Relaxed structures from a DFT study of a free-standing 0.62 nm thick (111) film of NiSi2 (Fm-3m); 6 atomic layers, both faces Si-terminated and cut 0.78 Å above the next Ni layer, with 8 Cl atoms/nm² adsorbed in an ordered layer on the top face

They can include metastable forms, forms that only their symmetry keeps from distorting, and reference structures, such as a clean host or a free molecule. Many lattices were held, and may come from another functional.

A film (1 Cl, 2 Ni and 4 Si atoms), relaxed in PBEsol:
7
Lattice="3.8064 0 0 1.9032 3.2965 0 0 0 19.7" pbc="T T F"
Si 1.908 2.99 7.433
Ni 3.811 1.891 8.125
Si 1.908 0.792 8.9
Si 3.811 1.891 10.544
Ni 1.908 0.792 11.174
Si 1.908 2.99 12.108
Cl 1.908 2.99 14.165

A film (1 Cl, 2 Ni and 4 Si atoms), relaxed in r2SCAN:
7
Lattice="3.8064 0 0 1.9032 3.2965 0 0 0 19.7" pbc="T T F"
Si 1.908 2.99 7.433
Ni 3.811 1.891 8.129
Si 1.908 0.792 8.895
Si 3.811 1.891 10.557
Ni 1.908 0.792 11.168
Si 1.908 2.99 12.108
Cl 1.908 2.99 14.161
